Relaxed structures from a DFT study of O on C's site next to a vacancy of Si in SiC (P63mc)

They can include metastable forms and reference structures, such as a clean host or a free molecule. Learned potentials proposed many of the starting structures, and made any amorphous part.

A periodic cell (C199OSi199, charge +1, net moment 1 μB), relaxed in HSE06:
399
Lattice="15.3642 0 0 -7.6821 13.3058 0 0 0 20.1129" pbc="T T T"
Si 0 -0.001 0.001
Si 3.074 0 -0.001
Si 6.146 0 -0.001
Si 9.219 0 -0.001
Si 12.292 0 -0.001
Si -1.537 2.661 0
Si 1.537 2.661 0
Si 4.609 2.661 -0.002
Si 7.682 2.661 -0.001
Si 10.755 2.661 -0.001
Si -3.073 5.322 -0.001
Si 0 5.322 -0.002
Si 3.073 5.323 -0.001
Si 6.146 5.323 -0.002
Si 9.219 5.322 -0.001
Si -4.609 7.983 -0.002
Si 4.61 7.983 -0.001
Si 7.683 7.983 -0.001
Si -6.144 10.644 -0.001
Si -3.072 10.644 -0.002
Si 3.073 10.645 -0.001
Si 6.146 10.645 0
C 3.072 0 1.885
C 6.145 0 1.887
C 9.218 0.001 1.888
C 12.289 0.001 1.888
C 15.362 -0.001 1.889
C 1.535 2.661 1.886
C 4.608 2.661 1.885
C 7.681 2.662 1.886
C 10.754 2.661 1.889
C 13.826 2.66 1.888
C -0.001 5.322 1.885
C 3.072 5.323 1.885
C 6.145 5.323 1.885
C 9.218 5.322 1.887
C 12.29 5.322 1.887
C -4.609 7.983 1.885
C -1.537 7.983 1.885
C 1.536 7.983 1.884
C 4.608 7.984 1.885
C 7.682 7.983 1.885
C -6.145 10.644 1.885
C -3.073 10.644 1.885
C -0.001 10.646 1.885
C 3.072 10.646 1.887
C 6.145 10.647 1.889
Si 0 1.774 2.513
Si 3.071 1.774 2.513
Si 6.143 1.775 2.512
Si 9.216 1.775 2.512
Si 12.29 1.773 2.515
Si -1.537 4.436 2.512
Si 1.536 4.435 2.513
Si 4.608 4.436 2.512
Si 7.68 4.437 2.512
Si 10.754 4.435 2.513
Si -3.073 7.097 2.512
Si -0.001 7.096 2.512
Si 3.072 7.097 2.512
Si 6.145 7.097 2.512
Si 9.218 7.097 2.512
Si -4.609 9.757 2.512
Si -1.537 9.757 2.512
Si 1.535 9.757 2.51
Si 4.609 9.757 2.512
Si 7.683 9.758 2.511
Si -6.146 12.418 2.512
Si -3.074 12.418 2.512
Si -0.001 12.419 2.513
Si 3.072 12.42 2.514
Si 6.141 12.421 2.518
C -0.002 1.773 4.406
C 3.07 1.774 4.406
C 6.142 1.775 4.405
C 9.214 1.776 4.409
C 12.286 1.774 4.415
C -1.538 4.436 4.405
C 1.535 4.435 4.406
C 4.607 4.436 4.405
C 7.679 4.437 4.405
C 10.752 4.434 4.411
C -3.074 7.096 4.407
C -0.001 7.096 4.405
C 3.072 7.097 4.406
C 6.144 7.098 4.405
C 9.218 7.097 4.405
C -4.609 9.757 4.405
C -1.537 9.757 4.406
C 1.533 9.757 4.402
C 4.608 9.758 4.404
C 7.683 9.758 4.402
C -6.148 12.417 4.404
C -3.075 12.418 4.405
C -0.001 12.42 4.411
C 3.069 12.422 4.414
C 6.135 12.424 4.42
Si 0 -0.001 5.024
Si 3.07 -0.001 5.025
Si 6.14 0.001 5.023
Si 9.214 0.003 5.021
Si 12.281 0.004 5.039
Si -1.536 2.663 5.022
Si 1.534 2.661 5.027
Si 4.604 2.663 5.025
Si 7.674 2.665 5.021
Si 10.749 2.662 5.021
Si -3.073 5.323 5.025
Si -0.001 5.322 5.025
Si 3.071 5.323 5.025
Si 6.141 5.325 5.024
Si 9.214 5.326 5.023
Si -4.61 7.984 5.025
Si -1.536 7.983 5.025
Si 1.535 7.982 5.024
Si 4.608 7.984 5.025
Si 7.681 7.985 5.024
Si -6.146 10.644 5.025
Si -3.074 10.644 5.025
Si -0.001 10.643 5.024
Si 3.069 10.64 5.018
Si 6.147 10.642 5.021
C 6.139 0.001 6.911
C 9.211 0.008 6.93
C 1.531 2.659 6.915
C 4.603 2.662 6.913
C 7.673 2.666 6.912
C 10.744 2.661 6.931
C 13.823 2.661 6.907
C -0.002 5.321 6.912
C 3.07 5.323 6.913
C 6.141 5.326 6.912
C 9.214 5.326 6.911
C 12.289 5.319 6.915
C -4.609 7.982 6.913
C -1.537 7.982 6.914
C 1.535 7.984 6.911
C 4.608 7.987 6.914
C 7.682 7.985 6.911
C -6.144 10.643 6.913
C -3.072 10.644 6.913
C 0 10.647 6.914
C 3.067 10.644 6.901
C 6.151 10.645 6.901
C -4.613 13.304 6.912
C 7.68 13.3 6.907
C 12.264 0.011 6.98
Si 1.533 0.884 7.543
Si 4.601 0.889 7.539
Si 7.66 0.896 7.535
Si 10.722 0.904 7.509
Si 13.836 0.888 7.542
Si -0.003 3.547 7.541
Si 3.067 3.549 7.542
Si 12.296 3.547 7.531
Si 6.134 3.555 7.539
Si 9.199 3.561 7.535
Si -1.536 6.208 7.539
Si 1.534 6.209 7.54
Si 4.604 6.213 7.541
Si 7.676 6.214 7.539
Si 10.753 6.21 7.539
Si -3.073 8.87 7.54
Si 0.001 8.869 7.539
Si 3.07 8.871 7.539
Si 6.146 8.872 7.541
Si 9.219 8.869 7.541
Si -4.609 11.53 7.541
Si -1.539 11.532 7.539
Si 1.539 11.527 7.529
Si 4.611 11.513 7.534
Si 7.684 11.529 7.54
O 10.5 1.033 9.326
C 1.548 0.883 9.436
C 4.608 0.89 9.432
C 7.668 0.899 9.429
C 13.992 0.964 9.39
C 3.066 3.549 9.434
C 12.268 3.507 9.426
C -0.005 3.551 9.435
C 6.135 3.554 9.432
C 9.201 3.553 9.43
C -1.542 6.201 9.433
C 1.533 6.21 9.433
C 4.604 6.213 9.434
C 7.679 6.207 9.432
C 10.754 6.203 9.433
C -3.07 8.869 9.433
C 0.004 8.879 9.432
C 3.065 8.869 9.433
C 6.157 8.859 9.435
C 9.225 8.864 9.434
C 4.625 11.33 9.369
C -4.602 11.529 9.434
C -1.532 11.535 9.432
C 7.698 11.522 9.434
C 1.56 11.571 9.423
Si 9.161 0.008 10.046
Si 10.719 2.706 10.048
Si 6.131 0 10.057
Si 1.533 2.657 10.058
Si 4.6 2.664 10.056
Si 7.659 2.674 10.06
Si 13.822 2.663 10.08
Si -0.001 5.325 10.059
Si 3.07 5.324 10.056
Si 6.139 5.328 10.056
Si 9.211 5.334 10.057
Si 12.284 5.317 10.056
Si -4.605 7.981 10.056
Si -1.537 7.983 10.056
Si 1.533 7.982 10.058
Si 4.611 7.988 10.056
Si 7.69 7.978 10.058
Si -6.133 10.637 10.058
Si -3.069 10.642 10.056
Si 3.069 10.646 10.072
Si 6.178 10.636 10.071
Si 0.001 10.654 10.054
Si -7.66 13.279 10.077
Si -4.603 13.301 10.058
C 6.15 0.003 11.939
C 9.241 0.019 11.903
C 10.752 2.635 11.906
C 1.536 2.66 11.943
C 4.608 2.662 11.941
C 7.679 2.664 11.94
C 0.001 5.324 11.943
C 3.072 5.323 11.942
C 6.144 5.324 11.941
C 9.218 5.319 11.939
C 12.293 5.315 11.937
C -4.605 7.98 11.941
C -1.533 7.982 11.94
C 1.537 7.984 11.942
C 4.611 7.986 11.941
C 7.688 7.979 11.943
C -6.137 10.64 11.944
C -3.067 10.644 11.941
C 0.008 10.649 11.936
C 3.073 10.644 11.945
C 6.159 10.638 11.948
C -4.601 13.304 11.943
C -1.533 2.667 11.951
C -7.666 13.3 11.952
C 12.311 0 12.146
Si 0.006 1.77 12.577
Si 3.074 1.773 12.573
Si 6.141 1.776 12.573
Si 9.211 1.78 12.572
Si 12.303 1.788 12.575
Si -1.53 4.44 12.577
Si 1.538 4.435 12.573
Si 4.608 4.437 12.572
Si 7.678 4.439 12.573
Si 10.754 4.435 12.56
Si -3.07 7.095 12.571
Si 0.003 7.096 12.574
Si 3.075 7.097 12.572
Si 6.147 7.098 12.572
Si 9.223 7.096 12.574
Si -4.602 9.754 12.573
Si -1.533 9.757 12.57
Si 1.539 9.754 12.574
Si 4.617 9.758 12.574
Si 7.693 9.751 12.577
Si -6.132 12.413 12.579
Si -3.069 12.416 12.574
Si 0.002 12.421 12.559
Si 3.072 12.409 12.567
Si 6.178 12.404 12.579
C 0.009 12.423 14.45
C 0.002 1.772 14.466
C 3.075 1.773 14.463
C 6.147 1.775 14.461
C 9.221 1.774 14.456
C 12.292 1.785 14.471
C -1.533 4.437 14.464
C 1.538 4.435 14.463
C 4.61 4.435 14.462
C 7.682 4.435 14.461
C 10.756 4.428 14.451
C -3.07 7.094 14.46
C 0.003 7.096 14.463
C 3.075 7.097 14.463
C 6.148 7.097 14.463
C 9.222 7.094 14.463
C -4.604 9.755 14.463
C -1.531 9.758 14.46
C 1.539 9.757 14.462
C 4.613 9.759 14.464
C 7.688 9.754 14.466
C -6.138 12.416 14.467
C -3.067 12.418 14.463
C 3.068 12.417 14.465
C 6.159 12.413 14.477
Si 3.078 0 15.088
Si 6.149 0.001 15.082
Si 9.22 0.001 15.087
Si 12.296 0 15.078
Si -1.532 2.664 15.09
Si 1.539 2.661 15.087
Si 4.609 2.662 15.086
Si 7.681 2.662 15.085
Si 10.755 2.662 15.089
Si -3.071 5.32 15.083
Si 0.004 5.323 15.087
Si 3.074 5.323 15.086
Si 6.145 5.323 15.085
Si 9.22 5.321 15.082
Si -4.606 7.982 15.085
Si -1.533 7.983 15.084
Si 1.539 7.982 15.086
Si 4.611 7.983 15.086
Si 7.685 7.981 15.087
Si -6.14 10.642 15.088
Si -3.069 10.644 15.085
Si 0.004 10.645 15.081
Si 3.075 10.642 15.087
Si 6.152 10.64 15.091
Si -7.673 13.304 15.092
C 0.004 0 16.975
C 3.076 0 16.972
C 6.149 0 16.967
C 9.22 0.001 16.97
C 12.293 0 16.967
C -1.535 2.661 16.973
C 1.538 2.661 16.972
C 4.611 2.661 16.97
C 7.684 2.661 16.969
C 10.755 2.661 16.971
C -3.073 5.321 16.968
C 0.001 5.322 16.971
C 3.074 5.322 16.97
C 6.147 5.322 16.97
C 9.221 5.32 16.967
C -4.607 7.982 16.97
C -1.535 7.983 16.969
C 1.538 7.984 16.97
C 4.611 7.984 16.971
C 7.684 7.982 16.971
C -6.143 10.644 16.972
C -3.07 10.644 16.97
C 0.002 10.647 16.966
C 3.075 10.645 16.971
C 6.148 10.643 16.974
Si 1.539 0.887 17.602
Si 4.612 0.887 17.599
Si 7.683 0.887 17.6
Si 10.758 0.886 17.599
Si 13.83 0.886 17.6
Si 0.002 3.548 17.601
Si 3.074 3.548 17.6
Si 6.146 3.548 17.599
Si 9.219 3.548 17.6
Si 12.292 3.548 17.6
Si -1.536 6.209 17.598
Si 1.538 6.21 17.6
Si 4.61 6.209 17.599
Si 7.684 6.208 17.599
Si 10.756 6.209 17.599
Si -3.071 8.87 17.599
Si 0.001 8.871 17.597
Si 3.075 8.87 17.6
Si 6.148 8.869 17.602
Si 9.221 8.869 17.6
Si -4.607 11.531 17.6
Si -1.535 11.532 17.598
Si 1.538 11.532 17.599
Si 4.612 11.532 17.599
Si 7.685 11.531 17.602
C 1.537 0.887 19.494
C 4.611 0.887 19.491
C 7.683 0.887 19.491
C 10.755 0.887 19.491
C 13.828 0.887 19.492
C 0 3.548 19.493
C 3.073 3.548 19.491
C 6.146 3.548 19.491
C 9.219 3.548 19.492
C 12.291 3.548 19.492
C -1.537 6.209 19.49
C 1.537 6.21 19.491
C 4.61 6.21 19.491
C 7.683 6.209 19.49
C 10.755 6.209 19.49
C -3.072 8.87 19.49
C 0 8.872 19.49
C 3.073 8.871 19.492
C 6.146 8.871 19.493
C 9.219 8.87 19.491
C -4.608 11.532 19.491
C -1.536 11.532 19.49
C 1.537 11.532 19.491
C 4.61 11.532 19.492
C 7.683 11.531 19.493
Si -1.536 7.984 20.111
Si 1.537 7.984 20.111
Si 0 10.645 20.111

A periodic cell (C199OSi199, net moment 2 μB), relaxed in HSE06:
399
Lattice="15.3642 0 0 -7.6821 13.3058 0 0 0 20.1129" pbc="T T T"
Si -0.001 -0.001 0
Si 3.073 0 -0.001
Si 6.146 0 -0.002
Si 12.292 0 -0.002
Si -1.537 2.66 -0.002
Si 1.536 2.661 -0.001
Si 4.609 2.661 -0.002
Si 0 5.322 -0.002
Si 3.073 5.322 -0.001
Si 6.146 5.323 -0.002
Si 9.219 5.322 -0.002
Si -4.609 7.983 -0.002
Si 1.537 7.984 -0.002
Si 4.61 7.984 -0.001
Si 7.682 7.983 -0.001
Si -6.145 10.644 -0.001
Si -3.072 10.645 -0.002
Si 3.074 10.646 -0.002
Si 6.146 10.646 0
C 3.072 0 1.885
C 6.145 0 1.886
C 9.218 0.001 1.887
C 12.289 0.001 1.887
C 15.361 0 1.889
C 1.535 2.661 1.886
C 4.608 2.662 1.885
C 7.681 2.662 1.886
C 10.754 2.661 1.887
C 13.826 2.661 1.887
C -3.074 5.322 1.886
C -0.001 5.323 1.885
C 3.072 5.323 1.886
C 6.144 5.323 1.885
C 9.218 5.323 1.886
C -4.609 7.984 1.885
C -1.537 7.984 1.885
C 1.536 7.984 1.885
C 4.608 7.985 1.886
C 7.681 7.984 1.886
C -6.146 10.645 1.885
C -3.073 10.645 1.885
C -0.001 10.646 1.886
C 3.072 10.647 1.887
C 6.144 10.648 1.889
Si -0.001 1.774 2.515
Si 3.071 1.774 2.514
Si 6.143 1.775 2.513
Si 9.216 1.775 2.512
Si 12.29 1.774 2.516
Si -1.537 4.436 2.513
Si 1.535 4.435 2.515
Si 4.608 4.436 2.514
Si 7.68 4.437 2.513
Si 10.754 4.435 2.514
Si -3.073 7.097 2.513
Si 0 7.097 2.514
Si 3.072 7.097 2.515
Si 6.144 7.098 2.514
Si 9.218 7.098 2.513
Si -4.61 9.758 2.514
Si -1.537 9.758 2.513
Si 1.536 9.758 2.513
Si 4.609 9.759 2.515
Si 7.681 9.759 2.514
Si -6.147 12.419 2.514
Si -3.075 12.419 2.513
Si -0.001 12.42 2.514
Si 3.073 12.42 2.516
Si 6.141 12.422 2.521
C -0.003 1.774 4.407
C 3.069 1.774 4.407
C 6.142 1.776 4.406
C 9.214 1.777 4.409
C 12.286 1.775 4.413
C -1.538 4.436 4.404
C 1.535 4.435 4.407
C 4.607 4.437 4.406
C 7.679 4.438 4.406
C 10.752 4.435 4.411
C -3.074 7.097 4.407
C -0.001 7.097 4.406
C 3.072 7.098 4.407
C 6.144 7.099 4.407
C 9.217 7.099 4.406
C -4.61 9.758 4.406
C -1.537 9.758 4.407
C 1.535 9.759 4.404
C 4.608 9.76 4.407
C 7.681 9.76 4.405
C -6.149 12.419 4.405
C -3.076 12.419 4.406
C -0.002 12.421 4.411
C 3.069 12.423 4.413
C 6.135 12.425 4.42
Si 3.068 0 5.028
Si 6.14 0.001 5.025
Si 9.215 0.003 5.023
Si 12.28 0.006 5.046
Si 15.362 0 5.032
Si -1.537 2.663 5.028
Si 1.532 2.661 5.031
Si 4.604 2.663 5.027
Si 7.675 2.665 5.023
Si 10.751 2.662 5.023
Si -3.072 5.323 5.027
Si -0.001 5.323 5.028
Si 3.07 5.324 5.028
Si 6.141 5.326 5.027
Si 9.214 5.327 5.025
Si -4.61 7.985 5.027
Si -1.536 7.983 5.027
Si 1.536 7.984 5.028
Si 4.607 7.987 5.031
Si 7.68 7.987 5.028
Si -6.147 10.646 5.029
Si -3.074 10.645 5.027
Si 0 10.644 5.027
Si 3.071 10.644 5.028
Si 6.144 10.647 5.032
C 3.068 0 6.913
C 6.139 0.001 6.912
C 9.211 0.009 6.929
C 1.53 2.659 6.917
C 4.603 2.663 6.913
C 7.673 2.666 6.912
C 10.744 2.663 6.929
C 13.822 2.661 6.907
C -0.002 5.322 6.913
C 3.07 5.324 6.914
C 6.141 5.327 6.913
C 9.214 5.327 6.912
C 12.289 5.32 6.914
C -4.609 7.983 6.913
C -1.536 7.983 6.914
C 1.536 7.986 6.913
C 4.608 7.989 6.917
C 7.68 7.988 6.913
C -6.145 10.644 6.914
C -3.073 10.645 6.913
C 0 10.648 6.914
C 3.07 10.649 6.907
C 6.146 10.651 6.909
C 7.677 13.302 6.909
C 12.264 0.016 6.97
Si 4.6 0.889 7.542
Si 7.662 0.896 7.537
Si 10.726 0.904 7.51
Si -0.006 3.546 7.548
Si 3.065 3.549 7.544
Si 12.297 3.546 7.534
Si 6.134 3.555 7.541
Si 9.201 3.561 7.537
Si -1.536 6.208 7.541
Si 1.534 6.211 7.543
Si 4.604 6.216 7.544
Si 7.676 6.216 7.542
Si 10.754 6.211 7.541
Si -3.073 8.87 7.542
Si 0.002 8.871 7.541
Si 3.072 8.877 7.548
Si 9.218 8.872 7.544
Si -4.611 11.532 7.544
Si -1.539 11.532 7.541
Si 1.542 11.528 7.534
Si 7.68 11.533 7.548
Si 1.528 0.883 7.551
Si 13.831 0.888 7.57
Si 6.145 8.88 7.551
Si 4.61 11.529 7.57
O 10.486 1.042 9.313
C 1.552 0.88 9.44
C 4.611 0.89 9.433
C 7.67 0.897 9.43
C 13.967 0.954 9.396
C 3.067 3.55 9.435
C 12.271 3.508 9.425
C -0.005 3.557 9.438
C 6.136 3.554 9.433
C 9.204 3.553 9.43
C -1.541 6.201 9.433
C 1.533 6.211 9.435
C 4.605 6.214 9.435
C 7.681 6.206 9.433
C 10.755 6.204 9.433
C -3.07 8.869 9.434
C 0.004 8.879 9.433
C 3.062 8.87 9.438
C 6.16 8.861 9.44
C 9.225 8.865 9.435
C 4.621 11.378 9.396
C -4.602 11.529 9.435
C -1.532 11.535 9.433
C 7.695 11.524 9.437
C 1.561 11.569 9.425
Si 9.171 0.006 10.047
Si 10.726 2.7 10.047
Si 6.134 0 10.057
Si 13.826 2.638 10.071
Si 1.529 2.655 10.056
Si 4.601 2.663 10.056
Si 7.663 2.672 10.06
Si 0.001 5.322 10.059
Si 3.07 5.324 10.056
Si 6.14 5.329 10.056
Si 9.213 5.332 10.057
Si 12.286 5.312 10.055
Si -4.606 7.982 10.056
Si -1.535 7.983 10.056
Si 1.537 7.983 10.059
Si 4.611 7.993 10.056
Si 7.687 7.981 10.058
Si -6.14 10.642 10.058
Si -3.07 10.643 10.056
Si 0.006 10.655 10.055
Si 3.092 10.658 10.071
Si 6.155 10.653 10.068
Si -4.605 13.303 10.058
Si 7.68 13.294 10.068
C 6.151 0.001 11.94
C 9.243 0.016 11.904
C 10.753 2.632 11.904
C -1.532 2.664 11.947
C 1.537 2.659 11.943
C 4.609 2.661 11.942
C 7.68 2.662 11.941
C 0.001 5.323 11.944
C 3.073 5.322 11.942
C 6.145 5.323 11.942
C 9.22 5.317 11.94
C 12.293 5.314 11.937
C -4.604 7.979 11.941
C -1.533 7.981 11.941
C 1.537 7.982 11.944
C 4.611 7.984 11.943
C 7.689 7.978 11.944
C -6.137 10.64 11.944
C -3.066 10.643 11.941
C 0.008 10.647 11.937
C 3.073 10.64 11.947
C 6.159 10.636 11.949
C -7.668 13.299 11.949
C -4.601 13.303 11.944
C 4.628 13.295 12.064
Si 12.307 1.748 12.547
Si 3.103 12.419 12.547
Si 0.001 1.766 12.571
Si 3.072 1.772 12.571
Si 6.143 1.775 12.571
Si 9.217 1.775 12.567
Si -1.531 4.43 12.572
Si 1.537 4.432 12.571
Si 4.608 4.436 12.571
Si 7.68 4.438 12.571
Si 10.758 4.427 12.557
Si -3.07 7.092 12.569
Si 0.004 7.094 12.573
Si 3.076 7.097 12.571
Si 6.147 7.099 12.571
Si 9.223 7.094 12.572
Si -4.604 9.755 12.571
Si -1.531 9.757 12.569
Si 1.544 9.756 12.572
Si 4.617 9.761 12.571
Si 7.688 9.754 12.574
Si -6.14 12.415 12.574
Si -3.069 12.416 12.572
Si 0.009 12.421 12.557
Si 6.15 12.416 12.557
C 10.756 4.427 14.45
C 0.008 12.422 14.45
C 0.002 1.771 14.464
C 3.075 1.772 14.463
C 6.147 1.774 14.461
C 9.222 1.772 14.455
C 12.292 1.783 14.458
C -1.533 4.435 14.463
C 1.538 4.434 14.463
C 4.611 4.435 14.463
C 7.683 4.434 14.461
C -3.07 7.093 14.46
C 0.003 7.095 14.464
C 3.075 7.096 14.463
C 6.148 7.096 14.463
C 9.223 7.092 14.463
C -4.604 9.754 14.463
C -1.532 9.757 14.46
C 1.538 9.754 14.463
C 4.613 9.757 14.464
C 7.689 9.752 14.466
C -6.137 12.415 14.466
C -3.067 12.417 14.463
C 3.066 12.414 14.458
C 6.161 12.41 14.469
Si 6.151 -0.001 15.08
Si -1.536 2.659 15.081
Si 1.536 2.658 15.084
Si 4.609 2.661 15.084
Si 7.684 2.66 15.082
Si 10.762 2.656 15.081
Si -3.07 5.317 15.079
Si 0.002 5.321 15.084
Si 3.074 5.322 15.084
Si 6.146 5.323 15.084
Si 9.222 5.318 15.08
Si -4.606 7.981 15.083
Si -1.533 7.982 15.082
Si 1.539 7.982 15.084
Si 4.612 7.985 15.084
Si 7.686 7.981 15.085
Si -6.141 10.642 15.085
Si -3.069 10.643 15.083
Si 0.006 10.645 15.079
Si 3.075 10.646 15.081
Si 6.153 10.644 15.085
Si -7.678 13.3 15.085
Si -4.606 13.304 15.085
Si 1.544 13.302 15.081
Si 4.615 13.303 15.061
C 0.004 -0.001 16.973
C 3.076 -0.001 16.971
C 6.15 -0.001 16.967
C 9.22 0.001 16.968
C 12.293 -0.001 16.961
C -1.535 2.66 16.97
C 1.538 2.66 16.971
C 4.611 2.66 16.97
C 7.684 2.66 16.968
C 10.755 2.66 16.968
C 0.001 5.321 16.971
C 3.074 5.322 16.97
C 6.147 5.321 16.97
C 9.221 5.319 16.967
C 12.291 5.32 16.967
C -4.607 7.982 16.97
C -1.535 7.983 16.969
C 1.538 7.983 16.971
C 4.611 7.983 16.971
C 7.684 7.981 16.971
C -6.143 10.643 16.972
C -3.07 10.644 16.97
C 0.002 10.646 16.967
C 3.075 10.644 16.97
C 6.149 10.641 16.973
Si 1.538 0.886 17.6
Si 4.612 0.886 17.597
Si 7.685 0.886 17.597
Si 10.76 0.884 17.594
Si 13.828 0.884 17.595
Si 0.001 3.546 17.598
Si 3.074 3.547 17.599
Si 6.147 3.547 17.597
Si 9.221 3.546 17.597
Si 12.293 3.545 17.596
Si -1.536 6.208 17.596
Si 1.538 6.209 17.599
Si 4.61 6.209 17.599
Si 7.684 6.208 17.598
Si 10.756 6.208 17.597
Si -3.071 8.87 17.598
Si 0.002 8.871 17.596
Si 3.075 8.871 17.598
Si 6.147 8.87 17.6
Si 9.22 8.869 17.599
Si -4.607 11.531 17.599
Si -1.534 11.531 17.597
Si 1.54 11.532 17.596
Si 4.612 11.533 17.595
Si 7.684 11.531 17.599
C 1.537 0.887 19.493
C 4.611 0.887 19.49
C 7.683 0.887 19.491
C 10.756 0.887 19.489
C 13.828 0.886 19.49
C 0 3.548 19.491
C 3.073 3.548 19.491
C 6.146 3.548 19.49
C 9.219 3.548 19.491
C 12.291 3.548 19.49
C -1.537 6.209 19.49
C 1.537 6.209 19.491
C 4.61 6.209 19.491
C 7.683 6.208 19.49
C 10.755 6.209 19.49
C -3.072 8.87 19.49
C 0 8.871 19.49
C 3.073 8.871 19.491
C 6.146 8.87 19.493
C 9.219 8.87 19.491
C -4.608 11.531 19.491
C -1.536 11.532 19.49
C 1.537 11.532 19.49
C 4.61 11.532 19.49
C 7.683 11.531 19.492
Si 9.22 0 20.11
Si 7.682 2.661 20.111
Si 10.755 2.66 20.11
Si -3.073 5.322 20.111
Si -1.536 7.983 20.11
Si 0.001 10.645 20.111
